Relaxed point defects in Sc6WO12 (R-3)

Each is one defect in a periodic cell, named by the atoms that it adds and removes. Nearby atoms may have rearranged, and its site needn't be the most stable one. Unless it was free, the lattice is the bulk crystal's, which may come from another functional.

Ru in place of one Sc atom (O72RuSc35W6, charge -1), loosely relaxed in r2SCAN:
114
Lattice="0 -10.6712 -2.9095 -9.2415 -5.3356 2.9095 -9.2415 0 -8.7285" pbc="T T T"
W -9.248 -10.666 -11.629
O -10.847 -10.48 -10.584
O -12.75 -11.82 -9.253
O -8.487 -7.055 -9.263
Sc -14.705 -11.326 -8.954
Sc -10.583 -7.082 -8.93
Sc -10.076 -3.332 -8.949
Sc -11.417 -10.421 -8.463
Sc -7.954 -8.916 -8.482
O -10.348 -12.22 -8.194
O -16.597 -10.854 -8.197
O -7.353 -10.85 -8.202
O -10.044 -8.955 -8.219
O -11.965 -2.865 -8.195
O -17.547 -14.71 -7.674
O -13.277 -9.515 -7.694
O -15.437 -7.775 -7.669
O -6.215 -7.825 -7.679
O -12.814 -6.743 -7.702
O -8.618 -1.482 -7.683
O -14.847 -14.607 -6.89
O -12.265 -13.551 -6.866
O -14.484 -11.846 -6.85
O -10.075 -6.626 -6.867
O -7.598 -5.559 -6.853
O -9.847 -3.844 -6.848
O -17.362 -9.115 -6.363
O -8.153 -9.087 -6.383
O -13.07 -4.419 -6.367
O -6.487 -2.441 -6.36
O -8.457 -12.402 -6.34
O -11.203 -10.584 -6.338
Sc -7.139 -10.873 -6.063
Ru -10.193 -8.8 -6.1
Sc -15.158 -4.381 -6.071
Sc -11.683 -2.955 -6.055
Sc -10.528 -12.443 -6.042
Sc -16.345 -10.932 -6.042
Sc -5.967 -4.393 -6.039
W -13.865 -13.351 -5.819
W -9.229 -5.369 -5.792
Sc -13.071 -10.044 -5.591
Sc -3.79 -10.015 -5.592
Sc -16.013 -7.719 -5.575
Sc -6.796 -7.688 -5.583
Sc -12.557 -6.302 -5.594
Sc -8.39 -2.012 -5.585
O -15.007 -9.532 -5.282
O -5.753 -9.515 -5.299
O -12.085 -8.258 -5.34
O -14.631 -6.251 -5.295
O -5.384 -6.261 -5.272
O -13.259 -14.871 -4.8
O -10.837 -5.166 -4.772
O -8.204 -4.003 -4.797
O -12.922 -12.104 -4.739
O -8.485 -6.681 -4.646
O -9.892 -9.276 -4.128
O -5.586 -3.941 -3.955
O -10.244 -11.999 -3.944
O -7.611 -10.907 -3.94
O -5.257 -1.173 -3.941
O -3.855 -9.748 -3.452
O -12.744 -6.501 -3.456
O -3.483 -6.468 -3.453
O -13.11 -9.753 -3.449
O -6.466 -7.793 -3.418
Sc -5.943 -9.735 -3.16
Sc -11.712 -8.303 -3.185
Sc -2.467 -8.286 -3.158
Sc -10.084 -13.995 -3.149
Sc -14.7 -5.975 -3.141
Sc -5.43 -5.985 -3.141
W -9.27 -10.615 -2.96
W -4.62 -2.653 -2.914
Sc -6.823 -13.01 -2.679
Sc -12.542 -11.606 -2.678
Sc -3.314 -11.608 -2.661
Sc -11.391 -5.102 -2.677
Sc -2.145 -5.071 -2.674
Sc -7.899 -3.599 -2.694
Sc -8.335 -7.284 -2.632
O -11.99 -13.554 -2.38
O -5.391 -11.59 -2.355
O -10.336 -6.922 -2.396
O -1.134 -6.885 -2.364
O -9.991 -3.649 -2.39
O -7.291 -5.504 -2.331
O -8.647 -12.139 -1.871
O -10.866 -10.399 -1.896
O -8.293 -9.342 -1.892
O -3.971 -4.161 -1.88
O -3.641 -1.392 -1.851
O -6.19 -2.497 -1.838
O -9.88 -14.532 -1.059
O -12.276 -8.175 -1.071
O -3.042 -8.232 -1.064
O -0.965 -1.282 -1.053
O -5.625 -9.261 -1.05
O -5.21 -6.499 -1.027
O -11.145 -5.156 -0.551
O -6.524 -13.125 -0.531
O -8.455 -7.04 -0.508
O -1.87 -5.136 -0.527
O -8.126 -3.786 -0.527
Sc -10.552 -7.077 -0.244
Sc -7.065 -5.567 -0.213
W -4.618 -8.008 -0.006
Sc -8.414 -12.65 0.217
Sc -7.92 -8.923 0.228
Sc -3.77 -4.671 0.222
O -10.004 -8.94 0.525
O -5.722 -4.175 0.537
O -7.638 -5.514 1.874

Ru in place of one Sc atom (O72RuSc35W6, charge +1, atomic moments summing to 1.9 μB), loosely relaxed in r2SCAN:
114
Lattice="0 -10.6712 -2.9095 -9.2415 -5.3356 2.9095 -9.2415 0 -8.7285" pbc="T T T"
O -10.859 -10.487 -10.584
O -12.772 -11.837 -9.255
O -8.512 -7.061 -9.233
Sc -14.728 -11.342 -8.954
Sc -10.078 -3.315 -8.971
Sc -10.619 -7.048 -8.93
Sc -11.441 -10.447 -8.529
Sc -7.942 -8.91 -8.475
O -10.358 -12.228 -8.205
O -16.617 -10.87 -8.193
O -7.329 -10.829 -8.161
O -11.968 -2.862 -8.201
O -10.086 -8.934 -8.121
O -13.247 -9.52 -7.695
O -6.234 -7.853 -7.661
O -15.417 -7.769 -7.664
O -12.789 -6.747 -7.716
O -8.639 -1.49 -7.674
O -17.576 -14.723 -7.62
O -14.856 -14.602 -6.894
O -12.292 -13.527 -6.88
O -7.637 -5.542 -6.864
O -9.882 -3.937 -6.91
O -14.502 -11.83 -6.827
O -10.15 -6.749 -6.725
O -17.359 -9.098 -6.374
O -13.066 -4.435 -6.375
O -6.5 -2.434 -6.35
O -8.474 -12.394 -6.346
O -11.128 -10.523 -6.327
O -8.236 -9.108 -6.318
Sc -10.543 -12.459 -6.054
Sc -16.365 -10.915 -6.052
Ru -10.159 -8.791 -6.115
Sc -15.14 -4.399 -6.069
Sc -5.935 -4.376 -6.057
Sc -11.69 -2.972 -6.064
Sc -7.062 -10.97 -6.04
W -13.875 -13.359 -5.825
W -9.205 -5.321 -5.773
Sc -13.094 -10.088 -5.609
Sc -3.795 -10.01 -5.595
Sc -16.018 -7.701 -5.575
Sc -6.785 -7.688 -5.565
Sc -12.504 -6.291 -5.609
Sc -8.374 -1.948 -5.574
O -11.959 -8.288 -5.403
O -15.002 -9.523 -5.285
O -5.767 -9.519 -5.306
O -14.601 -6.263 -5.294
O -5.395 -6.248 -5.286
O -13.258 -14.871 -4.815
O -12.908 -12.094 -4.757
O -10.841 -5.102 -4.774
O -8.259 -3.998 -4.779
O -8.503 -6.681 -4.662
O -9.864 -9.173 -4.088
O -10.222 -11.966 -3.962
O -7.653 -10.853 -3.976
O -5.601 -3.927 -3.961
O -5.224 -1.167 -3.956
O -13.099 -9.737 -3.486
O -3.861 -9.739 -3.456
O -12.716 -6.53 -3.486
O -3.482 -6.445 -3.469
O -6.473 -7.783 -3.424
Sc -10.102 -14.018 -3.154
Sc -5.932 -9.718 -3.151
Sc -11.666 -8.332 -3.153
Sc -2.473 -8.27 -3.158
Sc -14.669 -5.982 -3.149
Sc -5.436 -5.973 -3.141
W -9.235 -10.666 -2.936
W -0.006 -10.665 -2.905
W -4.607 -2.662 -2.915
Sc -6.779 -13.064 -2.667
Sc -12.549 -11.6 -2.689
Sc -3.328 -11.61 -2.67
Sc -11.388 -5.114 -2.682
Sc -2.145 -5.053 -2.688
Sc -7.906 -3.586 -2.661
Sc -8.351 -7.292 -2.64
O -11.985 -13.542 -2.386
O -5.415 -11.586 -2.362
O -10.337 -6.905 -2.375
O -1.138 -6.867 -2.364
O -10.007 -3.631 -2.383
O -7.304 -5.5 -2.336
O -8.646 -12.101 -1.862
O -10.859 -10.368 -1.936
O -8.295 -9.36 -1.897
O -3.999 -4.155 -1.874
O -6.22 -2.428 -1.868
O -3.645 -1.392 -1.854
O -12.271 -8.194 -1.062
O -3.024 -8.243 -1.059
O -0.964 -1.26 -1.057
O -9.855 -14.504 -1.037
O -5.626 -9.269 -1.037
O -5.204 -6.512 -1.036
O -6.544 -13.148 -0.53
O -8.446 -7.05 -0.511
O -11.147 -5.148 -0.545
O -1.877 -5.127 -0.541
O -8.128 -3.779 -0.519
Sc -10.541 -7.069 -0.241
Sc -7.067 -5.584 -0.219
W -4.618 -8.009 -0.006
Sc -7.917 -8.927 0.229
Sc -3.763 -4.673 0.22
Sc -8.426 -12.678 0.262
O -10.005 -8.929 0.522
O -5.721 -4.186 0.531
O -7.632 -5.517 1.897

Ru in place of one Sc atom (O72RuSc35W6, charge +3, atomic moments summing to 1.9 μB), loosely relaxed in r2SCAN:
114
Lattice="0 -10.6712 -2.9095 -9.2415 -5.3356 2.9095 -9.2415 0 -8.7285" pbc="T T T"
O -10.875 -10.486 -10.62
O -12.782 -11.834 -9.274
O -8.514 -7.07 -9.219
Sc -10.639 -7.089 -8.958
Sc -10.089 -3.343 -8.981
Sc -14.735 -11.336 -8.946
Sc -11.459 -10.409 -8.608
Sc -7.9 -8.909 -8.497
O -10.401 -12.205 -8.183
O -16.628 -10.874 -8.187
O -11.972 -2.874 -8.214
O -7.317 -10.811 -8.103
O -10.039 -8.975 -8.109
O -13.236 -9.538 -7.702
O -12.766 -6.762 -7.711
O -8.673 -1.493 -7.655
O -17.571 -14.739 -7.618
O -15.392 -7.773 -7.634
O -6.2 -7.839 -7.638
O -14.88 -14.589 -6.88
O -12.294 -13.591 -6.901
O -7.681 -5.558 -6.858
O -9.924 -4.037 -6.922
O -14.502 -11.822 -6.816
O -10.166 -6.971 -6.69
O -17.362 -9.091 -6.379
O -13.077 -4.444 -6.372
O -8.509 -12.379 -6.333
O -11.035 -10.386 -6.338
O -8.278 -9.075 -6.293
O -6.54 -2.426 -6.327
Ru -10.128 -8.751 -6.065
Sc -15.154 -4.397 -6.06
Sc -5.904 -4.356 -6.065
Sc -11.722 -2.954 -6.086
Sc -10.589 -12.463 -6.038
Sc -7.007 -11.056 -5.987
Sc -16.378 -10.908 -6.049
W -13.871 -13.364 -5.836
W -9.153 -5.259 -5.687
Sc -13.127 -10.076 -5.634
Sc -3.813 -10.028 -5.609
Sc -16.054 -7.687 -5.554
Sc -12.573 -6.3 -5.602
Sc -8.396 -1.862 -5.555
Sc -6.743 -7.672 -5.548
O -11.96 -8.28 -5.392
O -15.016 -9.519 -5.274
O -5.786 -9.523 -5.302
O -14.629 -6.259 -5.267
O -5.376 -6.229 -5.301
O -13.251 -14.848 -4.807
O -12.801 -12.065 -4.847
O -10.828 -5.221 -4.796
O -8.478 -6.691 -4.668
O -8.298 -3.96 -4.749
O -9.883 -9.13 -4.226
O -10.196 -11.931 -3.98
O -7.666 -10.854 -3.967
O -5.616 -3.902 -3.971
O -5.185 -1.148 -3.947
O -13.101 -9.734 -3.509
O -3.87 -9.743 -3.474
O -12.734 -6.536 -3.467
O -3.461 -6.443 -3.499
O -6.44 -7.751 -3.414
Sc -10.13 -14.068 -3.162
Sc -11.681 -8.324 -3.151
Sc -2.479 -8.285 -3.171
Sc -5.93 -9.695 -3.146
Sc -14.679 -5.984 -3.126
Sc -5.406 -5.938 -3.139
W -9.191 -10.752 -2.869
W -4.581 -2.673 -2.924
Sc -6.726 -13.082 -2.664
Sc -12.532 -11.599 -2.724
Sc -3.347 -11.617 -2.687
Sc -11.399 -5.125 -2.689
Sc -2.129 -5.077 -2.696
Sc -8.318 -7.249 -2.631
Sc -7.906 -3.546 -2.609
O -11.985 -13.548 -2.412
O -5.427 -11.566 -2.358
O -10.323 -6.922 -2.394
O -1.131 -6.896 -2.367
O -10.032 -3.616 -2.391
O -7.286 -5.462 -2.326
O -10.85 -10.335 -1.999
O -8.325 -9.327 -1.965
O -4.022 -4.176 -1.89
O -6.237 -2.369 -1.895
O -3.639 -1.414 -1.851
O -8.641 -12.108 -1.809
O -9.852 -14.518 -1.054
O -12.27 -8.203 -1.071
O -0.944 -1.277 -1.074
O -5.66 -9.254 -1.02
O -3.016 -8.287 -1.048
O -5.185 -6.511 -1.027
O -11.153 -5.173 -0.561
O -1.883 -5.157 -0.563
O -6.54 -13.146 -0.529
O -8.426 -7.05 -0.512
O -8.13 -3.751 -0.509
Sc -10.521 -7.089 -0.256
Sc -7.063 -5.573 -0.214
W -4.633 -8.008 0.002
Sc -7.909 -8.931 0.234
Sc -3.758 -4.698 0.221
Sc -8.412 -12.706 0.31
O -9.997 -8.948 0.507
O -5.713 -4.187 0.528
O -7.627 -5.534 1.902
W -9.254 -5.344 2.889

Ru in place of one Sc atom (O72RuSc35W6, charge -3), loosely relaxed in r2SCAN:
114
Lattice="0 -10.6712 -2.9095 -9.2415 -5.3356 2.9095 -9.2415 0 -8.7285" pbc="T T T"
W -9.225 -10.666 -11.617
O -10.829 -10.492 -10.611
O -12.733 -11.825 -9.257
O -8.517 -7.07 -9.253
Sc -14.679 -11.337 -8.951
Sc -10.594 -7.124 -8.957
Sc -10.071 -3.367 -8.932
Sc -11.395 -10.437 -8.401
O -10.062 -8.977 -8.389
Sc -8.053 -8.965 -8.419
O -10.3 -12.226 -8.215
O -16.594 -10.892 -8.181
O -7.331 -10.881 -8.239
O -11.949 -2.879 -8.191
O -17.499 -14.715 -7.69
O -13.317 -9.505 -7.713
O -15.49 -7.805 -7.686
O -6.254 -7.807 -7.716
O -12.967 -6.731 -7.712
O -8.548 -1.456 -7.691
O -14.784 -14.63 -6.904
O -14.493 -11.851 -6.856
O -10.544 -6.385 -6.917
O -7.705 -5.642 -6.863
O -9.768 -3.78 -6.869
O -12.284 -13.457 -6.837
O -8.413 -12.425 -6.367
O -11.344 -10.688 -6.408
O -17.36 -9.152 -6.354
O -8.09 -9.174 -6.378
O -13.08 -4.408 -6.378
O -6.456 -2.479 -6.362
Sc -10.49 -12.403 -6.096
Sc -7.11 -10.889 -6.091
Sc -15.14 -4.412 -6.065
Sc -16.348 -10.988 -6.028
Sc -6.007 -4.433 -6.034
Sc -11.613 -3.017 -6.012
W -13.868 -13.338 -5.809
W -9.288 -5.409 -5.757
Sc -13.037 -10.049 -5.591
Sc -3.753 -10.005 -5.583
Sc -15.979 -7.76 -5.581
Sc -6.814 -7.768 -5.617
Sc -12.41 -6.274 -5.626
Sc -8.372 -2.077 -5.612
O -12.059 -8.298 -5.392
Ru -10.056 -7.68 -5.434
O -15.025 -9.593 -5.256
O -5.706 -9.554 -5.284
O -14.631 -6.277 -5.304
O -5.415 -6.287 -5.273
O -13.242 -14.866 -4.783
O -10.869 -4.772 -4.775
O -8.163 -4.057 -4.784
O -12.985 -12.114 -4.669
O -8.387 -6.73 -4.59
O -10.21 -11.915 -3.984
O -5.224 -1.205 -3.976
O -7.608 -10.892 -3.935
O -9.776 -9.1 -3.948
O -5.575 -3.969 -3.941
O -12.698 -6.429 -3.49
O -3.82 -9.758 -3.449
O -13.111 -9.728 -3.43
O -6.478 -7.849 -3.397
O -3.515 -6.465 -3.44
Sc -5.91 -9.767 -3.159
Sc -2.455 -8.275 -3.166
Sc -11.701 -8.221 -3.235
Sc -14.687 -5.981 -3.187
Sc -10.063 -13.971 -3.142
Sc -5.483 -6.036 -3.142
W -9.253 -10.633 -2.936
W -4.606 -2.665 -2.931
Sc -6.786 -13.042 -2.676
Sc -12.586 -11.579 -2.659
Sc -2.16 -5.066 -2.674
Sc -11.375 -5.046 -2.669
Sc -7.889 -3.607 -2.699
Sc -3.28 -11.626 -2.644
Sc -8.366 -7.355 -2.579
O -11.963 -13.519 -2.376
O -5.363 -11.621 -2.367
O -1.123 -6.884 -2.388
O -9.979 -3.601 -2.352
O -10.337 -6.85 -2.317
O -7.34 -5.534 -2.336
O -8.629 -12.139 -1.875
O -10.846 -10.475 -1.875
O -3.967 -4.145 -1.862
O -3.609 -1.391 -1.87
O -8.287 -9.403 -1.819
O -6.173 -2.485 -1.845
O -9.859 -14.519 -1.059
O -5.647 -9.305 -1.059
O -12.254 -8.206 -1.068
O -3.094 -8.187 -1.107
O -5.288 -6.527 -1.062
O -0.937 -1.305 -1.043
O -1.896 -5.15 -0.558
O -6.511 -13.142 -0.54
O -8.462 -7.07 -0.488
O -11.108 -5.115 -0.514
O -8.111 -3.78 -0.529
Sc -10.569 -7.07 -0.208
Sc -7.075 -5.593 -0.216
W -4.641 -8.018 -0.013
Sc -8.397 -12.679 0.238
Sc -3.764 -4.659 0.232
Sc -7.92 -8.955 0.259
O -10.013 -8.951 0.527
O -5.721 -4.188 0.518
O -7.638 -5.5 1.838

Ru in place of one Sc atom (O72RuSc35W6, charge -2, atomic moments summing to 1 μB), loosely relaxed in r2SCAN:
114
Lattice="0 -10.6712 -2.9095 -9.2415 -5.3356 2.9095 -9.2415 0 -8.7285" pbc="T T T"
W -9.235 -10.67 -11.614
O -10.83 -10.49 -10.604
O -12.731 -11.823 -9.253
O -8.502 -7.062 -9.264
Sc -14.682 -11.342 -8.959
Sc -10.588 -7.122 -8.997
Sc -10.076 -3.371 -8.935
Sc -11.389 -10.435 -8.399
O -10.054 -8.977 -8.398
Sc -8.053 -8.937 -8.431
O -10.309 -12.237 -8.203
O -16.587 -10.885 -8.183
O -7.342 -10.847 -8.198
O -11.953 -2.879 -8.189
O -17.491 -14.719 -7.693
O -13.289 -9.477 -7.689
O -15.49 -7.802 -7.684
O -6.236 -7.815 -7.705
O -12.97 -6.718 -7.693
O -8.568 -1.465 -7.679
O -10.472 -6.45 -6.973
O -14.784 -14.628 -6.901
O -14.484 -11.856 -6.864
O -7.696 -5.647 -6.857
O -9.801 -3.823 -6.866
O -12.263 -13.498 -6.835
O -8.418 -12.415 -6.355
O -11.319 -10.658 -6.392
O -13.089 -4.397 -6.373
O -6.465 -2.457 -6.353
O -17.359 -9.151 -6.347
O -8.149 -9.063 -6.339
Sc -10.507 -12.405 -6.079
Sc -7.147 -10.85 -6.077
Sc -15.167 -4.402 -6.059
Sc -16.333 -10.975 -6.039
Sc -5.997 -4.413 -6.036
Sc -11.627 -3.007 -6.02
W -13.864 -13.337 -5.816
W -9.291 -5.444 -5.792
Sc -13.013 -10.019 -5.582
Sc -3.764 -10.015 -5.588
Sc -15.995 -7.747 -5.582
Sc -6.762 -7.74 -5.598
Sc -12.499 -6.247 -5.616
Sc -8.377 -2.069 -5.594
Ru -9.985 -7.834 -5.545
O -15.012 -9.576 -5.255
O -5.722 -9.542 -5.294
O -11.994 -8.222 -5.341
O -14.623 -6.273 -5.299
O -5.397 -6.257 -5.275
O -13.246 -14.863 -4.781
O -10.876 -4.918 -4.784
O -8.203 -4.068 -4.799
O -12.971 -12.096 -4.692
O -8.427 -6.748 -4.589
O -10.216 -11.945 -3.964
O -9.796 -9.172 -3.988
O -5.241 -1.188 -3.956
O -7.61 -10.892 -3.94
O -5.589 -3.949 -3.95
O -3.829 -9.758 -3.453
O -3.503 -6.462 -3.452
O -12.709 -6.45 -3.476
O -13.098 -9.72 -3.44
O -6.456 -7.829 -3.401
Sc -5.913 -9.758 -3.151
Sc -11.692 -8.25 -3.181
Sc -2.46 -8.277 -3.173
Sc -14.691 -5.969 -3.155
Sc -10.068 -13.991 -3.146
Sc -5.46 -6.007 -3.132
W -9.248 -10.651 -2.929
W -4.621 -2.654 -2.918
Sc -6.784 -13.049 -2.678
Sc -12.566 -11.585 -2.669
Sc -11.383 -5.053 -2.669
Sc -2.161 -5.059 -2.677
Sc -7.901 -3.614 -2.708
Sc -3.282 -11.624 -2.646
Sc -8.34 -7.339 -2.573
O -11.971 -13.53 -2.382
O -5.367 -11.616 -2.367
O -1.119 -6.881 -2.407
O -9.983 -3.615 -2.367
O -10.328 -6.873 -2.349
O -7.328 -5.529 -2.336
O -8.626 -12.144 -1.872
O -10.845 -10.446 -1.885
O -3.984 -4.157 -1.875
O -3.613 -1.396 -1.864
O -8.28 -9.397 -1.835
O -6.176 -2.496 -1.835
O -9.86 -14.529 -1.059
O -12.259 -8.199 -1.062
O -3.095 -8.176 -1.108
O -5.278 -6.517 -1.052
O -5.636 -9.303 -1.049
O -0.941 -1.304 -1.041
O -1.907 -5.151 -0.565
O -6.512 -13.137 -0.541
O -8.462 -7.067 -0.491
O -11.119 -5.132 -0.526
O -8.116 -3.784 -0.531
Sc -10.564 -7.074 -0.211
Sc -7.075 -5.591 -0.208
W -4.638 -8.011 -0.008
Sc -8.393 -12.676 0.239
Sc -3.773 -4.659 0.223
Sc -7.919 -8.952 0.259
O -10.009 -8.949 0.53
O -5.727 -4.188 0.527
O -7.636 -5.516 1.853

Ru in place of one Sc atom (O72RuSc35W6, atomic moments summing to 1 μB), loosely relaxed in r2SCAN:
114
Lattice="0 -10.6712 -2.9095 -9.2415 -5.3356 2.9095 -9.2415 0 -8.7285" pbc="T T T"
O -10.846 -10.482 -10.591
O -12.753 -11.825 -9.261
O -8.488 -7.053 -9.252
Sc -14.708 -11.332 -8.957
Sc -10.08 -3.329 -8.975
Sc -10.586 -7.079 -8.921
Sc -11.412 -10.425 -8.499
Sc -7.927 -8.914 -8.495
O -10.351 -12.232 -8.206
O -16.601 -10.86 -8.199
O -7.335 -10.847 -8.195
O -10.029 -8.96 -8.199
O -11.966 -2.868 -8.204
O -17.546 -14.717 -7.667
O -13.255 -9.522 -7.698
O -15.425 -7.784 -7.667
O -6.21 -7.818 -7.67
O -12.805 -6.748 -7.707
O -8.628 -1.488 -7.678
O -14.854 -14.604 -6.885
O -12.277 -13.54 -6.879
O -14.489 -11.843 -6.85
O -7.623 -5.544 -6.865
O -9.871 -3.912 -6.898
O -10.126 -6.722 -6.766
O -17.359 -9.108 -6.37
O -8.167 -9.1 -6.381
O -13.071 -4.428 -6.373
O -6.494 -2.446 -6.355
O -8.462 -12.393 -6.345
O -11.139 -10.531 -6.34
Sc -10.542 -12.448 -6.059
Sc -16.343 -10.921 -6.053
Sc -7.102 -10.906 -6.062
Ru -10.145 -8.778 -6.107
Sc -15.153 -4.393 -6.069
Sc -5.939 -4.388 -6.053
Sc -11.695 -2.962 -6.064
W -13.867 -13.347 -5.822
W -9.217 -5.337 -5.793
Sc -13.058 -10.045 -5.599
Sc -3.79 -10.016 -5.597
Sc -16.013 -7.712 -5.577
Sc -6.794 -7.691 -5.577
Sc -12.525 -6.301 -5.602
Sc -8.375 -1.971 -5.576
O -14.993 -9.53 -5.285
O -5.754 -9.515 -5.301
O -12.027 -8.266 -5.349
O -14.616 -6.259 -5.293
O -5.389 -6.257 -5.281
O -13.254 -14.864 -4.807
O -12.894 -12.09 -4.761
O -10.834 -5.126 -4.775
O -8.249 -4.009 -4.783
O -8.508 -6.692 -4.668
O -9.886 -9.219 -4.071
O -10.222 -11.975 -3.96
O -7.632 -10.882 -3.958
O -5.598 -3.934 -3.961
O -5.242 -1.169 -3.948
O -13.099 -9.749 -3.458
O -3.854 -9.746 -3.458
O -12.73 -6.503 -3.47
O -3.486 -6.468 -3.459
O -6.474 -7.791 -3.423
Sc -10.092 -14.012 -3.156
Sc -5.936 -9.729 -3.159
Sc -11.697 -8.304 -3.178
Sc -2.465 -8.285 -3.157
Sc -14.684 -5.981 -3.149
Sc -5.436 -5.98 -3.142
W -0.002 -10.669 -2.908
W -9.255 -10.646 -2.944
W -4.613 -2.659 -2.918
Sc -6.793 -13.037 -2.675
Sc -12.548 -11.609 -2.683
Sc -3.316 -11.612 -2.67
Sc -11.389 -5.101 -2.685
Sc -2.145 -5.077 -2.675
Sc -7.901 -3.587 -2.674
Sc -8.349 -7.288 -2.644
O -11.982 -13.55 -2.387
O -5.397 -11.588 -2.362
O -10.34 -6.909 -2.387
O -1.129 -6.888 -2.362
O -10 -3.63 -2.388
O -7.304 -5.502 -2.339
O -8.641 -12.119 -1.868
O -10.852 -10.413 -1.9
O -8.299 -9.357 -1.895
O -3.983 -4.165 -1.883
O -3.638 -1.396 -1.857
O -6.199 -2.472 -1.849
O -9.866 -14.527 -1.058
O -12.275 -8.188 -1.071
O -3.028 -8.24 -1.059
O -0.961 -1.276 -1.06
O -5.622 -9.264 -1.048
O -5.208 -6.507 -1.031
O -11.142 -5.152 -0.551
O -6.526 -13.135 -0.534
O -8.451 -7.049 -0.515
O -1.872 -5.143 -0.532
O -8.125 -3.781 -0.525
Sc -10.551 -7.076 -0.247
Sc -7.068 -5.577 -0.219
W -4.614 -8.012 -0.005
Sc -8.41 -12.662 0.239
Sc -7.917 -8.925 0.228
Sc -3.769 -4.679 0.218
O -10.008 -8.941 0.519
O -5.723 -4.184 0.533
O -7.632 -5.529 1.88
